Relaxed surfaces of CuTi2Hg2 (I4/mmm)

Miller indices refer to the conventional cell with roughly a = 3.0 Å, c = 18.7 Å. A slab's termination, or an adsorbate's site, needn't be the most stable one. Unless it was free, the lattice is the bulk crystal's, which may come from another functional.

A (001) slab (2 Cu, 4 Hg and 4 Ti atoms, net moment 4.8 μB), relaxed in r2SCAN+rVV10:
10
Lattice="3.1246 0 0 0 3.1246 0 0 0 30.3329" pbc="T T F"
Hg 0 0 7.357
Ti 1.562 1.562 9.228
Cu 0 0 10.661
Ti 1.562 1.562 12.172
Hg 0 0 14.086
Hg 1.562 1.562 16.247
Ti 0 0 18.161
Cu 1.562 1.562 19.672
Ti 0 0 21.105
Hg 1.562 1.562 22.976
